Relaxed point defects in Y2O3 (C2/m)

Each is one defect in a periodic cell, named by the atoms that it adds and removes. Nearby atoms may have rearranged, and its site needn't be the most stable one. Unless it was free, the lattice is the bulk crystal's, which may come from another functional.

One interstitial H atom (HO27Y18, net moment 1 μB), relaxed in r2SCAN with the lattice free:
46
Lattice="-1.5264 0 8.4851 5.4438 5.2465 8.4784 -5.4438 5.2465 -8.4784" pbc="T T T"
Y -4.297 5.248 -4.34
O -3.526 3.499 -3.181
O -3.491 7.001 -3.199
O -6.028 5.295 -2.881
Y -2.456 3.5 -1.159
Y -2.438 6.996 -1.152
O -4.496 3.499 -0.25
O -4.482 7.002 -0.247
O 0.003 0.004 0.005
O 0.001 3.5 0.004
O 0.003 6.994 0.005
O -2.484 5.244 0.263
Y -4.528 5.249 1.166
Y -0.733 1.766 1.574
Y -0.734 5.234 1.574
Y -0.751 8.746 1.61
O 1.356 1.76 2.394
O 1.356 5.239 2.394
O 1.345 8.746 2.389
O -0.932 3.5 2.914
O -0.936 6.951 2.897
O -3.474 5.244 3.214
Y 1.145 3.499 4.14
Y 1.148 6.996 4.138
H -0.757 8.741 4.254
Y -2.667 3.499 4.354
Y -2.669 6.996 4.355
O 1.953 5.244 5.279
O -0.59 3.5 5.58
O -0.584 6.95 5.598
O -2.878 1.759 6.1
O -2.878 5.24 6.1
O -2.867 8.746 6.105
Y -0.788 1.766 6.92
Y -0.788 5.233 6.92
Y -0.771 8.746 6.884
Y 3.006 5.249 7.327
O 0.962 5.244 8.231
O 2.975 3.499 8.742
O 2.96 7.001 8.741
Y 0.916 6.996 9.645
Y 0.936 3.5 9.653
O 4.508 5.295 11.375
O 2.007 3.499 11.674
O 1.969 7.001 11.693
Y 2.776 5.248 12.833
